Relaxed surfaces of HfNbN (P4/nmm)

Miller indices refer to the conventional cell with roughly a = 3.2 Å, c = 8.1 Å. A slab's termination, or an adsorbate's site, needn't be the most stable one. Unless it was free, the lattice is the bulk crystal's, which may come from another functional.

A (001) slab (4 Hf, 4 N and 4 Nb atoms), relaxed in RPBE with the first 6 atoms held:
12
Lattice="3.3214 0 0 0 3.3214 0 0 0 28.6487" pbc="T T F"
Nb 0.83 0.83 6.306
Nb 2.491 2.491 7.636
Hf 0.83 0.83 9.725
N 2.491 2.491 9.815
N 0.83 0.83 11.93
Hf 2.491 2.491 12.02
Nb 0.83 0.83 14.133
Nb 2.491 2.491 15.538
Hf 0.83 0.83 17.541
N 2.491 2.491 17.762
Hf 2.491 2.491 19.805
N 0.83 0.83 19.941

A (001) slab with H added as an adsorbate (1 H, 16 Hf, 16 N and 16 Nb atoms), relaxed in RPBE with the first 24 atoms held:
49
Lattice="6.6429 0 0 0 6.6429 0 0 0 28.6487" pbc="T T F"
N 0.83 0.83 6.243
N 4.152 0.83 6.243
N 0.83 4.152 6.243
N 4.152 4.152 6.243
Hf 2.491 2.491 6.38
Hf 5.813 2.491 6.38
Hf 2.491 5.813 6.38
Hf 5.813 5.813 6.38
N 2.491 2.491 8.425
N 5.813 2.491 8.425
N 2.491 5.813 8.425
N 5.813 5.813 8.425
Hf 0.83 0.83 8.643
Hf 4.152 0.83 8.643
Hf 0.83 4.152 8.643
Hf 4.152 4.152 8.643
Nb 2.491 2.491 10.653
Nb 5.813 2.491 10.653
Nb 2.491 5.813 10.653
Nb 5.813 5.813 10.653
Nb 0.83 0.83 12.02
Nb 4.152 0.83 12.02
Nb 0.83 4.152 12.02
Nb 4.152 4.152 12.02
Hf 2.492 2.491 14.134
Hf 5.813 2.491 14.132
Hf 2.492 5.813 14.133
Hf 5.811 5.813 14.123
N 0.833 0.831 14.237
N 4.151 0.831 14.238
N 0.833 4.151 14.237
N 4.151 4.151 14.238
N 2.483 2.491 16.35
N 5.815 2.491 16.329
N 2.493 5.813 16.339
N 5.811 5.813 16.308
Hf 0.837 0.832 16.465
Hf 4.151 0.831 16.452
Hf 0.837 4.15 16.465
Hf 4.151 4.151 16.452
Nb 5.794 2.491 18.518
Nb 2.504 5.813 18.541
Nb 5.816 5.813 18.491
Nb 2.508 2.491 18.563
Nb 0.781 0.822 19.807
Nb 0.781 4.16 19.807
Nb 4.141 0.81 19.907
Nb 4.141 4.172 19.907
H 2.975 2.491 20.496

A (001) slab with H added as an adsorbate (1 H, 16 Hf, 16 N and 16 Nb atoms), relaxed in RPBE with the first 24 atoms held:
49
Lattice="6.6429 0 0 0 6.6429 0 0 0 28.6487" pbc="T T F"
N 0.83 0.83 6.243
N 4.152 0.83 6.243
N 0.83 4.152 6.243
N 4.152 4.152 6.243
Hf 2.491 2.491 6.38
Hf 5.813 2.491 6.38
Hf 2.491 5.813 6.38
Hf 5.813 5.813 6.38
N 2.491 2.491 8.425
N 5.813 2.491 8.425
N 2.491 5.813 8.425
N 5.813 5.813 8.425
Hf 0.83 0.83 8.643
Hf 4.152 0.83 8.643
Hf 0.83 4.152 8.643
Hf 4.152 4.152 8.643
Nb 2.491 2.491 10.653
Nb 5.813 2.491 10.653
Nb 2.491 5.813 10.653
Nb 5.813 5.813 10.653
Nb 0.83 0.83 12.02
Nb 4.152 0.83 12.02
Nb 0.83 4.152 12.02
Nb 4.152 4.152 12.02
Hf 2.492 2.492 14.133
Hf 5.813 2.491 14.133
Hf 2.491 5.813 14.133
Hf 5.812 5.812 14.124
N 0.831 0.831 14.237
N 4.152 0.832 14.238
N 0.832 4.152 14.238
N 4.152 4.152 14.238
N 2.489 2.489 16.336
N 5.814 2.491 16.333
N 2.491 5.814 16.333
N 5.812 5.812 16.314
Hf 0.831 0.831 16.467
Hf 4.152 0.833 16.46
Hf 0.833 4.152 16.46
Hf 4.156 4.156 16.455
Nb 2.501 2.501 18.54
Nb 5.805 2.497 18.532
Nb 2.497 5.805 18.532
Nb 5.815 5.815 18.506
Nb 0.812 0.812 19.813
Nb 4.136 0.815 19.857
Nb 0.815 4.136 19.857
Nb 4.156 4.156 19.898
H 2.691 2.691 20.504

A (001) slab with H added as an adsorbate (1 H, 16 Hf, 16 N and 16 Nb atoms), relaxed in RPBE with the first 24 atoms held:
49
Lattice="6.6429 0 0 0 6.6429 0 0 0 28.6487" pbc="T T F"
N 0.83 0.83 6.243
N 4.152 0.83 6.243
N 0.83 4.152 6.243
N 4.152 4.152 6.243
Hf 2.491 2.491 6.38
Hf 5.813 2.491 6.38
Hf 2.491 5.813 6.38
Hf 5.813 5.813 6.38
N 2.491 2.491 8.425
N 5.813 2.491 8.425
N 2.491 5.813 8.425
N 5.813 5.813 8.425
Hf 0.83 0.83 8.643
Hf 4.152 0.83 8.643
Hf 0.83 4.152 8.643
Hf 4.152 4.152 8.643
Nb 2.491 2.491 10.653
Nb 5.813 2.491 10.653
Nb 2.491 5.813 10.653
Nb 5.813 5.813 10.653
Nb 0.83 0.83 12.02
Nb 4.152 0.83 12.02
Nb 0.83 4.152 12.02
Nb 4.152 4.152 12.02
Hf 2.491 2.491 14.133
Hf 5.813 2.491 14.133
Hf 2.491 5.813 14.133
Hf 5.813 5.813 14.124
N 0.831 0.831 14.239
N 4.151 0.831 14.239
N 0.831 4.151 14.239
N 4.151 4.151 14.239
N 2.491 2.491 16.332
N 5.813 2.491 16.336
N 2.491 5.813 16.336
N 5.813 5.813 16.323
Hf 0.829 0.829 16.464
Hf 4.153 0.829 16.464
Hf 0.829 4.153 16.464
Hf 4.153 4.153 16.464
Nb 2.491 2.491 18.533
Nb 5.813 2.491 18.537
Nb 2.491 5.813 18.537
Nb 5.813 5.813 18.519
Nb 0.831 0.831 19.86
Nb 4.151 0.831 19.86
Nb 0.831 4.151 19.86
Nb 4.151 4.151 19.86
H 2.491 2.491 20.51
